Relaxed point defects in Si2N2O (Imm2)

Each is one defect in a periodic cell, named by the atoms that it adds and removes. Nearby atoms may have rearranged, and its site needn't be the most stable one. Unless it was free, the lattice is the bulk crystal's, which may come from another functional.

One interstitial He atom (HeN20O10Si20), relaxed in r2SCAN with the lattice free:
51
Lattice="4.4097 -7.2318 -2.3622 0 -14.4635 0 8.8189 -14.4635 -14.174" pbc="T T T"
Si 10.416 -28.932 -14.194
Si 10.416 -26.042 -14.198
Si 10.426 -23.149 -14.195
Si 10.416 -20.255 -14.198
Si 10.416 -17.365 -14.194
N 10.807 -30.38 -13.342
N 10.815 -27.485 -13.343
N 10.821 -24.598 -13.347
N 10.821 -21.699 -13.347
N 10.815 -18.812 -13.343
O 8.853 -26.043 -9.858
O 8.853 -20.254 -9.858
O 8.853 -28.949 -9.831
O 8.841 -23.149 -9.848
O 8.853 -17.348 -9.831
Si 7.273 -26.044 -9.485
Si 7.262 -23.149 -9.482
Si 7.273 -20.254 -9.485
Si 7.267 -17.361 -9.482
Si 7.267 -14.473 -9.482
N 6.883 -24.599 -8.627
N 6.883 -21.698 -8.627
N 6.892 -18.809 -8.621
N 6.85 -15.917 -8.638
N 6.892 -13.025 -8.621
Si 6.029 -21.704 -7.122
Si 6.023 -18.81 -7.123
Si 6.01 -15.917 -7.125
Si 6.023 -13.024 -7.123
Si 6.029 -10.13 -7.122
N 6.445 -23.149 -6.278
N 6.405 -20.256 -6.262
N 6.405 -17.361 -6.264
N 6.405 -14.472 -6.264
N 6.405 -11.578 -6.262
He 4.438 -8.685 -4.706
O 4.422 -21.687 -2.71
O 4.422 -18.805 -2.73
O 4.434 -15.917 -2.72
O 4.422 -13.029 -2.73
O 4.422 -10.147 -2.71
Si 2.837 -18.808 -2.387
Si 2.85 -15.917 -2.388
Si 2.837 -13.026 -2.387
Si 2.835 -10.134 -2.385
Si 2.835 -7.236 -2.385
N 2.44 -17.36 -1.534
N 2.44 -14.473 -1.534
N 2.438 -11.581 -1.535
N 2.445 -8.685 -1.534
N 2.438 -5.789 -1.535
